Relaxed structures: amorphous SiO2/HfO2 with an oxide layer of 50% Na and 50% V

Each slab has the added oxide between SiO2 below and HfO2 above. Learned potentials melted, quenched and relaxed it. DFT then relaxed only its middle, for up to 12 steps.

A slab (Hf24Na4O108Si24V4), relaxed in r2SCAN:
164
Lattice="10.5 0 0 0 10.5 0 0 0 30" pbc="T T F"
O 4.485 0.013 5.218
O 4.401 7.62 5.281
O 4.502 2.638 5.765
Si 3.951 9.093 5.817
O 2.312 8.982 5.859
O 3.802 5.15 5.96
Si 5.057 1.201 6.215
O 6.688 1.162 6.38
O 2.048 3.235 6.593
Si 3.596 3.694 6.609
Si 4.222 6.594 6.562
O 0.42 6.954 6.995
Si 1.615 8.083 7.068
O 10.227 4.294 7.218
O 8.996 0.065 7.267
O 5.656 6.439 7.304
O 4.698 9.013 7.281
O 8.428 6.353 7.494
O 2.917 7.122 7.477
Si 7.608 0.792 7.696
O 4.47 0.941 7.733
Si 0.862 3.185 7.693
Si 9.959 5.845 7.734
O 0.477 1.61 7.876
O 0.916 9.347 7.869
Si 10.395 0.1 8.13
O 4.059 3.789 8.156
Si 6.963 6.134 8.196
Si 5.059 10.08 8.429
O 6.933 4.547 8.487
O 8.03 2.126 8.568
O 6.671 10.283 8.595
O 1.39 3.783 9.12
O 10.252 5.802 9.34
Si 7.178 3.244 9.39
O 6.863 7.135 9.435
Si 4.245 3.115 9.641
O 5.764 2.535 9.712
O 4.226 9.61 9.681
O 10.004 10.368 9.698
O 3.334 1.855 10.206
Si 0.816 4.901 10.191
O 7.859 3.77 10.759
O 4.146 4.255 10.814
Si 7.199 7.622 10.932
O 0.761 8.335 10.922
O 8.576 8.467 10.945
Si 9.959 9.301 10.915
O 1.766 5.951 10.988
Si 4.419 9.057 11.171
O 0.178 3.995 11.341
O 5.929 8.55 11.343
O 3.354 7.913 11.501
Si 1.833 7.402 11.725
Si 3.286 1.31 11.75
O 7.385 6.269 11.787
Si 7.493 4.682 12.068
O 4.068 10.39 12.056
O 1.747 1.117 12.215
O 10.009 10.131 12.303
Si 4.479 3.954 12.403
O 6.068 4.182 12.637
O 4.105 2.369 12.653
Si 10.2 3.726 12.846
Si 0.348 0.838 12.997
O 9.874 2.136 12.95
O 8.775 4.507 13.063
O 1.513 7.497 13.321
O 3.574 4.753 13.447
O 6.631 8.267 13.771
O 0.719 4.123 14.007
Na 4.822 9.923 14.186
O 0.478 0.388 14.516
Na 9.533 8.984 14.454
Si 1.977 7.549 14.943
Hf 2.526 4.236 15.069
O 7.28 3.719 15.162
V 6.789 7.623 15.242
O 3.465 8.113 15.17
Na 8.926 2.191 15.285
O 8.006 10.462 15.307
Na 9.896 5.58 15.363
O 5.922 6.079 15.401
O 1.802 6.037 15.511
O 8.389 7.297 15.495
O 2.202 2.344 15.633
O 5.594 1.082 15.7
O 0.879 8.411 15.811
O 3.262 0.093 15.881
O 4.541 3.633 15.948
V 6.159 4.447 16.057
O 6.035 8.939 16.309
Hf 1.193 0.396 16.383
V 6.907 0.303 16.463
Hf 3.887 1.777 16.741
Hf 4.125 8.889 17.039
O 10.329 1.849 17.056
O 7.631 1.681 17.222
O 3.888 6.731 17.418
O 2.48 4.232 17.451
O 9.967 4.577 17.455
O 6.804 4.52 17.619
O 10.172 9.969 17.617
O 2.254 9.364 17.709
O 2.14 1.497 18.066
Hf 0.624 8.201 18.086
O 4.5 0.45 18.207
O 9.308 7.327 18.174
Hf 0.726 3.268 18.273
V 2.971 5.685 18.329
O 7.253 10.036 18.329
Hf 9.015 0.936 18.518
Hf 8.49 5.456 18.525
O 1.53 6.456 18.699
O 4.646 8.643 18.996
O 6.946 6.785 19.088
Hf 8.09 8.456 19.368
Hf 2.516 10.457 19.453
O 9.793 2.426 19.591
O 3.882 5.449 19.81
Hf 5.77 0.069 19.929
O 1.054 8.965 19.905
O 6.417 1.877 19.983
O 1.376 3.818 20.147
O 9.062 10.19 20.129
O 9.316 5.322 20.198
Hf 5.148 7.121 20.272
O 1.404 0.985 20.716
O 3.956 2.722 20.707
O 6.594 8.736 20.779
O 3.909 0 20.884
O 9.143 7.799 21.034
Hf 0.198 2.598 21.48
Hf 2.933 4.219 21.548
O 3.743 7.727 21.473
Hf 10.21 9.552 21.829
Hf 5.565 2.503 21.85
Hf 10.303 6.099 21.875
O 6.198 6.368 21.87
O 6.384 0.501 22.029
O 1.839 5.872 22.174
Hf 2.743 0.781 22.409
O 9.933 4.205 22.455
Hf 7.605 7.824 22.49
O 9.891 1.037 22.551
O 1.99 2.709 22.581
O 7.412 2.912 22.747
O 4.625 4.333 22.683
O 1.457 9.836 22.712
O 0.371 7.747 22.96
Hf 2.462 7.904 22.964
O 8.547 9.503 23.108
O 4.459 1.523 23.233
O 8.668 6.246 23.196
Hf 5.499 10.088 23.646
Hf 8.181 1.161 23.667
Hf 5.266 6.046 23.706
O 3.579 9.637 23.664
O 6.064 8.116 23.816
Hf 8.305 4.288 23.881
O 3.512 6.777 24.208
O 6.651 5.047 24.68
O 6.739 0.469 24.837
O 8.903 2.633 24.786

A slab (Hf24Na4O108Si24V4), relaxed in r2SCAN:
164
Lattice="10.5 0 0 0 10.5 0 0 0 29" pbc="T T F"
O 0.985 2.749 5.237
O 1.237 5.369 5.363
O 4.037 5.784 5.435
O 2.121 0.061 5.611
O 10.129 0.573 5.612
O 2.299 7.861 5.588
O 9.185 4.072 5.819
Si 1.067 1.28 5.946
Si 0.334 4.105 5.934
O 6.572 4.59 5.922
Si 2.515 6.272 5.911
O 8.583 8.67 5.916
O 7.373 2.01 5.999
O 6.233 7.219 5.982
Si 5.492 5.781 6.248
Si 7.741 3.559 6.45
Si 1.964 9.177 6.486
Si 9.562 9.841 6.524
O 6.373 9.893 6.456
Si 7.108 8.425 6.615
Si 7.122 0.737 7.014
O 0.416 9.106 7.036
O 8.574 0.166 7.541
O 1.441 1.63 7.515
O 0.587 4.054 7.535
O 2.531 6.176 7.529
O 5.068 5.57 7.809
O 2.905 9.26 7.812
O 7.752 3.458 8.106
O 3.155 3.699 8.079
O 7.347 8.009 8.174
O 6.284 1.317 8.27
Si 1.657 3.068 8.251
Si 3.575 5.255 8.363
Si 6.624 2.681 9.125
Si 2.745 9.465 9.366
O 2.68 0.538 9.639
O 5.244 3.301 9.679
O 1.374 8.693 9.742
O 1.318 2.765 9.786
O 3.412 5.828 9.821
Si 7.864 7.982 9.8
O 9.5 7.563 10.04
Na 10.029 5.004 10.088
O 4.035 8.829 10.089
O 7.498 2.371 10.481
O 7.673 9.462 10.477
Si 2.206 1.678 10.675
Na 9.679 1.56 10.771
O 6.97 7.05 10.78
Si 0.463 7.886 10.794
O 1.279 6.476 11.172
O 3.474 2.375 11.271
Si 4.67 3.646 11.285
Si 2.9 6.01 11.344
O 5.796 4.905 11.399
O 1.165 0.914 11.676
O 10.162 3.512 11.676
Si 4.102 8.72 11.709
O 3.397 4.61 11.955
O 8.38 5.375 11.997
Si 6.841 5.926 12.04
Si 7.103 9.598 12.024
Si 7.031 2.216 12.06
O 3.704 7.2 12.092
O 0.377 8.883 12.071
O 5.55 9.201 12.174
O 5.525 2.648 12.349
O 2.953 9.671 12.303
O 7.321 0.666 12.4
Si 1.411 10.06 12.606
Si 9.183 4.137 12.718
O 7.99 3.018 13.08
O 7.992 8.736 13.056
O 6.438 6.225 13.596
Na 3.6 2.744 13.794
O 9.77 4.645 14.133
O 1.212 10.4 14.111
O 2.053 4.172 14.429
Na 7.872 1.559 14.822
V 7.876 9.09 14.837
O 3.934 0.873 14.96
O 6.547 9.975 14.979
V 0.602 3.91 15.084
O 9.092 10.232 15.229
O 0.332 2.237 15.252
Hf 6.235 5.842 15.63
Hf 0.485 0.187 15.929
O 4.976 4.312 15.916
O 7.731 7.697 15.895
V 3.981 0.136 16.403
O 7.702 4.804 16.384
O 0.519 8.801 16.371
O 4.359 8.978 16.396
O 0.655 4.466 16.72
O 7.731 2.128 16.872
O 2.346 0.174 17.067
O 5.851 6.803 17.383
O 5.028 1.159 17.485
Hf 4.4 3.314 17.568
V 7.639 3.546 17.613
O 10.223 1.227 17.653
O 9.569 6.714 17.891
O 2.516 2.419 18.034
O 2.444 7.381 18.07
Hf 7.705 7.739 18.094
Hf 0.634 3.055 18.151
Hf 0.531 8.183 18.175
Hf 4.434 8.047 18.286
O 6.178 3.549 18.498
O 3.619 4.784 18.451
O 9.061 9.204 18.514
O 9.055 3.785 18.668
O 6.309 9.11 18.703
O 3.953 9.789 19.23
Hf 2.496 0.69 19.339
Hf 9.597 0.398 19.415
Hf 5.804 0.47 19.415
O 0.943 9.788 19.355
O 0.899 4.52 19.479
Hf 2.489 5.911 19.522
Hf 9.592 5.601 19.552
O 7.703 1.18 19.756
O 7.875 6.76 19.83
O 0.689 1.782 19.937
O 4.249 1.724 19.96
O 0.636 6.97 19.974
O 4.159 7.013 19.98
O 2.469 0.474 21.594
O 5.978 0.477 21.591
O 9.479 0.477 21.587
O 2.466 5.726 21.595
O 5.976 5.731 21.591
O 9.473 5.73 21.598
O 2.471 2.998 21.794
O 5.974 3.002 21.784
O 9.472 3.004 21.785
O 2.481 8.251 21.79
O 5.981 8.254 21.782
O 9.484 8.252 21.79
Hf 0.72 1.884 22.077
Hf 4.224 1.886 22.079
Hf 7.725 1.886 22.073
Hf 0.73 7.135 22.084
Hf 4.23 7.137 22.077
Hf 7.73 7.137 22.078
Hf 2.472 4.469 23.179
Hf 5.975 4.471 23.173
Hf 9.473 4.47 23.179
Hf 2.481 9.72 23.179
Hf 5.983 9.719 23.174
Hf 9.483 9.722 23.174
O 0.725 0.509 23.548
O 4.227 0.511 23.547
O 7.734 0.511 23.542
O 4.223 5.761 23.545
O 0.718 3.318 23.605
O 4.226 3.322 23.604
O 7.722 3.32 23.601
O 0.724 5.759 23.556
O 7.721 5.763 23.551
O 0.735 8.567 23.611
O 4.236 8.569 23.605
O 7.73 8.57 23.603

A slab (Hf24Na4O108Si24V4), relaxed in r2SCAN:
164
Lattice="10.5 0 0 0 10.5 0 0 0 29" pbc="T T F"
O 5.09 1.649 5.197
O 2.459 2.173 5.212
O 3.092 10.142 5.179
O 7.808 2.2 5.462
O 2.63 7.328 5.486
Si 3.602 1.123 5.682
O 6.095 4.151 5.723
O 10.441 2.784 5.777
O 9.418 0.23 5.94
Si 6.279 2.517 5.913
O 2.141 4.635 5.87
O 0.182 6.115 5.932
Si 3.26 8.761 6.029
Si 1.507 3.139 6.109
Si 9.194 1.832 6.238
Si 1.749 6.162 6.262
O 4.846 8.746 6.253
O 8.343 5.433 6.369
O 9.32 8.074 6.497
Si 6.777 5.261 6.714
O 6.265 6.781 6.669
O 7.219 9.412 6.792
Si 9.443 6.507 6.868
Si 8.832 9.543 6.893
Si 6.088 8.315 7.159
O 3.617 1.126 7.313
O 6.202 2.205 7.512
O 2.619 8.9 7.507
O 1.699 2.822 7.704
O 8.988 1.961 7.863
O 1.749 6.509 7.87
O 6.53 4.688 8.213
Si 3.077 2.262 8.34
O 4.138 3.494 8.44
O 9.324 9.931 8.391
O 9.465 6.393 8.5
Si 5.746 3.326 8.591
Si 2.61 7.685 8.582
O 5.972 8.357 8.792
O 3.969 6.852 8.896
Si 9.282 0.948 9.053
Si 0.08 6.264 9.747
O 2.97 1.597 9.78
O 0.053 1.684 9.789
O 1.39 7.307 9.833
Si 4.893 7.811 9.915
O 8.022 1.087 10.051
O 6.085 3.177 10.163
O 0.166 4.592 10.154
O 3.56 8.859 10.26
Si 0.158 3.024 10.772
O 9.727 7.032 10.955
Na 7.485 6.199 11.059
O 5.624 7.35 11.212
Si 2.891 1.843 11.376
O 1.147 9.132 11.534
Si 8.213 1.498 11.6
O 1.542 2.746 11.604
O 9.302 2.758 11.706
Si 5.732 3.098 11.739
Si 2.762 9.273 11.701
O 4.194 2.658 11.926
O 2.981 0.364 12.016
Si 0.23 7.854 11.999
O 8.55 0.092 12.269
O 6.838 2.029 12.298
O 6.093 4.471 12.565
O 1.12 6.676 12.619
O 3.292 8.35 12.918
O 9.803 8.48 13.162
Na 5.789 8.319 13.505
O 3.862 5.333 13.566
Si 9.088 9.861 13.62
Hf 2.553 6.7 13.926
Si 5.376 4.985 14.005
O 9.967 0.527 14.293
Na 7.712 2.904 14.449
O 7.838 9.269 14.482
O 6.066 6.274 14.709
O 5.516 3.711 15.002
O 1.076 5.604 15.105
O 6.847 1.036 15.311
O 1.16 2.786 15.602
O 2.925 7.652 15.668
O 1.273 9.883 15.76
V 7.344 10.191 16.036
Hf 0.08 1.084 16.127
V 1.547 4.353 16.169
O 5.88 8.768 16.212
O 3.212 4.586 16.321
O 9.123 2.603 16.39
O 7.924 5.014 16.535
O 8.939 10.409 16.621
Na 9.887 6.471 16.651
V 2.042 8.718 16.669
Hf 6.461 6.742 16.76
Hf 4.775 3.426 16.87
O 3.606 1.847 17.016
V 8.224 3.6 17.426
O 8.109 7.491 17.523
O 6.62 0.126 17.725
O 0.841 4.647 17.716
O 0.946 7.844 17.663
O 3.128 9.488 17.721
O 6.635 2.904 17.794
O 5.497 5.236 17.761
O 0.981 0.996 18.043
Hf 5.1 9.385 18.05
O 5.825 7.682 18.586
Hf 3.007 1.642 18.849
O 9.004 3.998 18.875
O 4.109 3.366 19.059
O 8.725 1.29 19.239
O 4.617 0.532 19.281
Hf 6.8 0.975 19.547
Hf 7.873 7.761 19.489
O 9.552 9.166 19.574
Hf 10.449 0.576 19.733
Hf 5.748 4.442 19.716
Hf 0.286 4.642 19.707
O 9.631 6.486 19.651
Hf 0.638 7.899 19.714
O 1.373 2.665 20.07
O 6.938 6.03 20.209
O 1.61 6.11 20.169
O 6.972 9.573 20.184
O 1.538 9.706 20.188
O 6.735 2.85 20.297
O 0.305 0.927 21.838
O 0.301 4.423 21.839
O 0.303 7.924 21.84
O 5.555 0.922 21.85
O 5.551 4.417 21.852
O 5.552 7.913 21.852
O 2.834 0.922 22.034
O 8.083 0.92 22.044
O 2.83 4.426 22.036
O 2.832 7.924 22.036
O 8.081 7.919 22.047
O 8.077 4.417 22.052
Hf 1.717 2.673 22.318
Hf 6.966 2.667 22.339
Hf 1.716 6.174 22.32
Hf 6.966 6.168 22.338
Hf 1.717 9.674 22.32
Hf 6.969 9.669 22.334
Hf 4.301 0.92 23.431
Hf 9.558 0.921 23.429
Hf 4.299 4.421 23.433
Hf 9.558 4.418 23.431
Hf 4.299 7.92 23.433
Hf 9.556 7.92 23.43
O 0.353 2.673 23.796
O 3.154 2.673 23.847
O 5.596 2.667 23.811
O 0.352 6.171 23.797
O 5.597 6.166 23.811
O 0.351 9.676 23.795
O 5.595 9.67 23.801
O 8.411 2.667 23.864
O 3.154 6.174 23.852
O 8.412 6.171 23.86
O 3.153 9.672 23.855
O 8.41 9.671 23.86

A slab (Hf24Na4O108Si24V4), relaxed in r2SCAN:
164
Lattice="10.5 0 0 0 10.5 0 0 0 29" pbc="T T F"
O 4.387 8.602 5.214
O 2.157 7.042 5.354
O 7.006 9.18 5.38
O 1.742 9.541 5.433
O 4.971 0.527 5.625
O 9.665 8.575 5.642
Si 2.89 8.423 5.79
Si 5.517 9.542 5.931
O 10.315 5.756 6.034
O 5.868 2.868 6.069
O 2.182 4.626 6.094
O 7.888 6.806 6.138
O 10.125 0.453 6.162
O 8.047 4.34 6.239
Si 8.16 8.385 6.213
Si 1.388 6 6.332
Si 0.329 9.527 6.252
O 3.144 2.26 6.377
Si 4.702 1.822 6.536
O 0.4 2.81 6.553
Si 8.85 5.644 6.703
Si 1.938 3.24 6.857
Si 7.188 3.207 6.961
Si 9.874 1.693 7.134
O 8.286 2.009 7.116
O 3.113 8.473 7.407
O 5.635 9.435 7.544
O 8.072 8.752 7.807
O 0.643 9.047 7.79
O 1.496 6.551 7.863
O 4.987 1.571 8.128
O 8.966 5.626 8.326
Si 1.843 8.073 8.331
O 1.97 3.516 8.442
O 6.578 3.609 8.43
O 10.328 1.296 8.619
Si 6.776 9.222 8.671
Si 5.415 2.747 9.18
O 7.324 0.076 9.423
O 4.154 3.592 9.681
O 2.201 8.395 9.842
Si 2.599 3.203 9.891
O 6.037 8.394 9.855
Si 0.583 1.309 10.042
Si 9.117 5.546 9.953
O 2.193 1.613 10.069
O 0.167 5.753 10.431
O 5.921 2.055 10.523
O 8.275 6.818 10.492
O 10.437 2.647 10.619
Si 6.943 0.856 10.783
O 8.52 4.23 10.752
O 0.199 0.054 10.965
O 2.052 4.066 11.133
Si 2.617 8.087 11.366
Si 5.726 8.758 11.41
O 8.149 1.617 11.54
Si 9.158 2.928 11.525
Si 1.302 5.424 11.562
O 2.507 6.512 11.566
O 4.136 8.592 11.729
O 6.155 10.302 11.745
Si 8.257 7.424 11.991
O 9.326 8.646 12.031
O 6.72 7.87 12.325
O 1.573 8.862 12.33
Si 0.108 9.613 12.286
O 9.722 2.994 13.012
O 0.632 5.485 13.032
O 4.28 3.226 13.073
O 8.621 6.29 13.061
O 2.242 1.458 13.429
Na 6.398 2.33 13.69
O 10.407 10.384 13.701
Na 3.414 9.998 13.771
Si 9.947 6.079 14.001
Hf 0.412 1.924 14.259
V 3.452 2.494 14.25
O 10.297 7.526 14.601
O 4.499 1.324 14.88
O 1.77 3.304 15.064
O 4.624 8.233 15.104
O 9.523 5.104 15.184
O 2.039 8.894 15.299
O 9.415 2.157 15.531
O 7.048 3.568 15.497
O 4.232 3.94 15.695
Hf 10.444 9.142 15.717
Na 6.72 7.553 15.751
O 0.826 0.573 16.131
V 3.289 8.061 16.066
O 8.567 9.495 16.216
O 2.728 6.417 16.337
Hf 9.184 3.731 16.534
V 5.782 3.962 16.523
Hf 2.398 4.49 16.701
Na 5.111 0.502 16.944
O 6.095 5.578 17.064
O 0.482 4.531 17.426
O 2.551 2.386 17.472
O 3.6 8.925 17.535
V 1.156 1.327 17.665
O 5.578 2.676 17.689
O 10.411 8.417 17.681
O 7.793 3.953 18.042
O 7.228 7.731 18.046
O 10.305 2.29 18.099
Hf 8.388 9.284 18.224
O 3.525 4.649 18.428
O 7.517 0.55 18.619
O 1.55 0.198 18.807
Hf 7.191 5.909 18.828
O 4.238 0.795 19.096
Hf 3.706 2.698 19.242
Hf 7.201 2.362 19.302
O 9.297 5.819 19.3
Hf 0.161 7.391 19.434
Hf 0.141 4.141 19.509
Hf 3.403 9.574 19.461
O 1.49 5.795 19.671
O 5.554 5.709 19.829
Hf 3.67 6.208 19.919
O 4.657 8.09 19.882
O 1.848 3.063 20.038
O 1.933 8.254 20.045
O 9.064 8.48 19.987
O 5.478 2.992 20.127
O 8.909 3.067 20.105
O 0.101 4.527 21.686
O 3.601 4.527 21.687
O 7.103 4.524 21.687
O 0.109 9.778 21.682
O 3.608 9.773 21.683
O 7.103 9.776 21.685
O 0.102 2.002 21.88
O 3.604 1.999 21.873
O 7.1 1.999 21.878
O 3.602 7.248 21.883
O 7.106 7.246 21.875
O 0.098 7.25 21.881
Hf 1.853 3.117 22.166
Hf 5.351 3.119 22.168
Hf 8.851 3.116 22.168
Hf 1.851 8.364 22.166
Hf 5.355 8.364 22.167
Hf 8.852 8.366 22.166
Hf 0.104 0.529 23.266
Hf 3.605 0.529 23.264
Hf 7.101 0.531 23.269
Hf 0.097 5.779 23.271
Hf 3.599 5.778 23.273
Hf 7.102 5.78 23.27
O 1.85 4.483 23.642
O 5.349 4.486 23.643
O 8.85 4.486 23.642
O 1.857 9.733 23.637
O 5.356 9.736 23.639
O 8.856 9.739 23.634
O 1.856 1.675 23.689
O 5.35 1.679 23.696
O 8.85 1.679 23.695
O 1.846 6.925 23.695
O 5.355 6.928 23.694
O 8.848 6.931 23.701

A slab (Hf24Na4O108Si24V4), relaxed in r2SCAN:
164
Lattice="10.5 0 0 0 10.5 0 0 0 29" pbc="T T F"
O 1.002 2.716 5.23
O 2.104 0.169 5.293
O 9.487 4.816 5.347
O 2.278 7.878 5.252
O 1.642 5.239 5.359
O 3.65 2.209 5.495
O 10.461 9.365 5.554
Si 2.14 1.703 5.845
Si 0.465 4.179 5.772
Si 1.547 9.244 5.834
O 4.192 6.049 5.937
O 9.032 7.354 5.938
O 7.857 9.764 5.901
O 6.905 5.936 5.995
Si 2.596 6.413 5.957
O 5.622 3.816 6.094
Si 8.516 5.862 6.208
O 6.033 1.217 6.267
Si 4.952 2.414 6.443
Si 9.152 8.893 6.366
Si 5.515 5.344 6.61
Si 6.982 0.121 6.969
O 0.287 3.91 7.362
O 1.738 9.137 7.437
O 2.01 1.713 7.481
O 2.138 6.531 7.512
O 8.753 5.523 7.772
O 6.092 9.52 7.799
O 8.085 0.843 7.952
O 4.447 2.524 7.993
O 9.304 9.105 8.002
O 5.449 5.414 8.246
Si 2.284 7.912 8.334
O 3.814 0.083 8.361
Si 3.244 1.565 8.523
Si 9.769 4.477 8.463
O 3.886 8.082 8.583
Si 4.805 9.402 8.77
Si 8.962 10.37 8.96
O 9.05 3.261 9.256
O 0.034 5.373 9.556
O 1.405 7.836 9.662
O 10.324 0.292 9.789
Si 5.625 5.145 9.833
O 2.765 1.998 9.98
O 7.104 4.637 10.231
O 7.924 10.13 10.178
O 5.177 9.579 10.331
O 5.267 6.569 10.51
Si 8.236 3.563 10.64
O 4.69 4.06 10.638
Si 0.163 5.034 11.122
O 7.702 2.151 11.213
O 1.278 3.879 11.217
Si 2.096 2.503 11.35
Si 1.428 7.743 11.267
Si 0.176 0.11 11.398
Si 7.855 0.546 11.525
O 9.265 4.355 11.651
O 2.976 7.561 11.669
O 0.583 6.447 11.81
O 0.784 9.148 11.779
O 1.17 1.293 11.879
Si 4.467 6.96 11.86
Si 5.214 9.729 11.962
O 9.303 0.339 12.253
Si 4.453 3.997 12.261
O 3.216 2.943 12.443
O 6.63 10.475 12.369
O 5.308 8.154 12.556
O 4.29 5.572 12.71
O 4.018 10.427 12.687
O 5.565 3.309 13.209
Na 3.848 1.466 14.2
Na 3.85 8.908 14.343
O 2.327 7.218 14.618
V 6.24 3.546 14.878
O 3.164 4.498 14.92
Na 9.723 2.186 14.988
O 7.575 2.637 14.962
O 6.577 5.183 15.056
O 1.672 1.782 15.172
O 0.481 4.239 15.425
V 3.366 6.241 15.418
O 4.897 7.004 15.535
V 1.889 3.441 15.628
O 9.805 0.133 16.079
O 7.771 8.188 16.107
O 5.164 3.038 16.172
Na 0.298 6.75 16.229
O 3.339 10.146 16.217
Hf 1.266 10.437 16.548
O 8.464 5.22 16.634
Hf 6.785 6.557 16.607
O 2.826 6.338 17.049
Hf 8.239 9.854 17.022
O 2.402 3.35 17.263
O 6.494 0.266 17.495
O 9.822 2.728 17.46
O 0.798 8.736 17.529
V 9.38 4.335 17.754
Hf 4.464 10.073 17.816
O 5.492 5.243 17.904
O 5.533 8.182 17.942
Hf 4.264 3.415 17.994
O 0.295 5.268 18.01
O 1.359 0.982 18.105
O 4.48 1.487 18.51
O 7.537 6.66 18.654
Hf 3.97 6.83 18.67
O 3.205 8.917 18.843
O 8.435 9.12 18.803
O 8.418 1.272 19.132
O 8.392 4.151 19.179
O 3.331 4.742 19.217
Hf 10.389 1.581 19.291
Hf 6.514 1.36 19.428
Hf 1.202 8.513 19.513
Hf 6.718 5.085 19.616
Hf 6.854 8.356 19.599
Hf 1.398 5.158 19.698
O 5.736 3.265 19.822
O 2.501 6.896 19.934
O 5.722 10.112 20.017
O 0.396 3.336 20.106
O 0.129 6.835 20.126
O 0.233 10.22 20.136
O 5.478 6.746 20.166
O 6.726 1.52 21.743
O 6.729 5.026 21.745
O 6.728 8.518 21.749
O 1.479 1.524 21.755
O 1.483 5.021 21.761
O 1.48 8.517 21.754
O 4.2 1.512 21.943
O 9.455 1.522 21.944
O 9.456 5.019 21.949
O 4.203 8.513 21.949
O 9.454 8.52 21.943
O 4.205 5.015 21.952
Hf 0.073 3.27 22.243
Hf 5.316 3.264 22.227
Hf 0.074 6.77 22.24
Hf 5.322 6.765 22.237
Hf 0.071 10.269 22.234
Hf 5.317 10.265 22.232
Hf 2.735 1.511 23.339
Hf 7.982 1.519 23.328
Hf 2.738 5.012 23.345
Hf 7.983 5.019 23.331
Hf 2.735 8.511 23.34
Hf 7.986 8.519 23.331
O 1.444 3.264 23.718
O 6.691 3.271 23.694
O 1.443 6.771 23.716
O 6.693 6.77 23.71
O 1.444 10.268 23.706
O 6.691 10.275 23.701
O 3.887 3.259 23.762
O 9.131 3.268 23.764
O 3.887 6.761 23.767
O 9.133 6.771 23.758
O 3.886 10.261 23.765
O 9.133 10.269 23.757

A slab (Hf24Na4O108Si24V4), relaxed in r2SCAN:
164
Lattice="10.5 0 0 0 10.5 0 0 0 29" pbc="T T F"
O 3.56 4.599 5.157
O 1.228 3.155 5.36
O 6.222 5.467 5.412
O 5.62 2.829 5.484
O 1.014 5.761 5.51
O 0.452 0.403 5.755
Si 5.069 4.354 5.804
Si 2.032 4.522 5.809
O 8.871 6.285 5.825
O 6.392 0.08 5.868
O 6.923 8.059 5.933
O 0.21 8.219 6.015
Si 7.275 6.494 6.167
Si 0.953 1.858 6.321
Si 10.4 6.647 6.312
Si 6.131 1.59 6.436
Si 7.186 9.444 6.747
Si 10.399 9.663 6.688
O 2.431 1.623 6.931
O 8.786 9.761 6.858
O 7.603 1.926 6.995
O 10.278 2.245 7.375
O 4.848 4.446 7.411
O 2.263 4.556 7.421
O 5.017 1.381 7.589
O 8.531 4.134 7.751
O 7.056 6.276 7.758
Si 8.781 2.547 7.883
O 0.083 6.417 7.922
Si 3.51 1.493 8.123
O 0.661 9.747 8.133
O 6.623 9.384 8.283
Si 3.548 4.322 8.38
Si 7.683 5.137 8.689
O 3.064 0.186 8.932
O 3.448 2.837 9.027
Si 1.534 10.376 9.331
O 8.57 2.071 9.399
Si 10.347 6.063 9.508
O 3.664 5.391 9.553
O 6.658 4.434 9.715
O 8.734 5.879 9.655
Si 6.436 9.322 9.902
O 0.806 1.186 9.977
O 0.475 4.596 9.999
O 4.933 8.858 10.321
O 6.805 0.328 10.379
O 0.393 7.112 10.514
O 1.581 9.309 10.509
Na 9.589 8.797 10.563
Si 7.867 1.472 10.728
O 7.421 8.381 10.787
Si 3.74 5.301 11.166
Si 6.574 4.127 11.314
O 9.186 0.902 11.541
Si 0.244 1.395 11.499
O 6.999 2.577 11.505
Si 0.911 4.428 11.547
O 3.623 6.841 11.633
O 2.532 4.378 11.721
O 5.049 4.512 11.687
Si 4.412 8.256 11.753
O 0.445 2.912 12.002
Si 1.821 9.46 12.091
O 7.539 4.935 12.326
O 3.398 9.366 12.407
O 1.183 0.44 12.473
O 9.08 7.342 12.485
O 0.444 5.479 12.674
O 5.64 7.982 12.729
V 7.456 8.042 12.667
O 1.09 8.277 12.84
Si 0.069 7.019 13.047
O 7.744 9.422 13.356
Na 2.315 2.593 13.61
Si 7.426 5.002 13.965
O 7.173 6.613 14.256
O 6.286 4.041 14.519
O 8.827 1.9 14.6
O 10.485 7.141 14.659
O 8.84 4.708 14.753
O 0.691 2.981 15.211
O 3.325 3.401 15.367
V 9.506 3.062 15.477
O 4.847 8.904 15.76
O 5.264 1.353 16.037
Na 2.378 8.471 16.005
Hf 5.18 3.495 16.119
Hf 9.207 6.66 16.078
Hf 6.131 7.315 16.109
O 7.872 8.257 16.174
Na 8.209 0.086 16.392
O 4.766 5.632 16.401
O 0.159 5.201 16.743
Hf 1.966 3.61 16.799
O 7.519 5.788 16.828
V 4.761 10.374 16.75
O 9.249 2.564 17.117
O 3.165 10.475 17.316
O 1.597 2.001 17.738
O 6.588 3.354 17.72
O 4.001 3.56 17.867
O 9.733 7.381 17.948
O 2.622 7.488 18.031
O 5.631 7.247 18.081
O 5.779 10.102 18.066
Hf 4.022 5.688 18.346
O 9.451 0.102 18.48
O 2.065 4.946 18.455
Hf 7.356 5.234 18.694
Hf 0.219 5.665 18.692
Hf 9.301 1.996 19.081
O 9.177 4.426 19.104
Hf 2.26 0.808 19.165
Hf 5.574 2.774 19.412
O 1.211 9.497 19.41
O 5.519 4.793 19.495
Hf 9.566 8.832 19.469
V 2.539 8.227 19.593
Hf 5.968 8.549 19.581
O 3.765 9.401 19.674
O 7.684 9.341 19.767
O 3.994 1.61 19.896
O 7.433 1.926 19.882
O 7.445 6.801 19.942
O 0.559 1.626 20.013
O 3.881 6.898 20.043
O 0.648 7.115 20.025
O 2.288 2.963 21.631
O 5.791 2.967 21.628
O 9.282 2.97 21.632
O 2.304 8.213 21.624
O 5.798 8.216 21.624
O 9.29 8.217 21.631
O 2.293 0.437 21.82
O 5.797 0.44 21.819
O 9.295 0.44 21.823
O 2.296 5.685 21.824
O 5.796 5.688 21.827
O 9.296 5.691 21.834
Hf 0.544 1.553 22.114
Hf 4.045 1.554 22.109
Hf 7.544 1.559 22.111
Hf 0.549 6.801 22.114
Hf 4.048 6.804 22.111
Hf 7.545 6.807 22.116
Hf 2.294 4.217 23.217
Hf 5.793 4.217 23.216
Hf 9.292 4.218 23.221
Hf 2.299 9.465 23.209
Hf 5.797 9.469 23.209
Hf 9.296 9.47 23.214
O 0.546 0.112 23.64
O 4.046 0.116 23.634
O 7.548 0.119 23.637
O 0.538 2.921 23.587
O 4.043 2.923 23.584
O 7.537 2.925 23.589
O 0.548 5.363 23.646
O 4.042 5.367 23.642
O 7.543 5.368 23.646
O 0.553 8.172 23.581
O 4.052 8.174 23.582
O 7.542 8.176 23.588
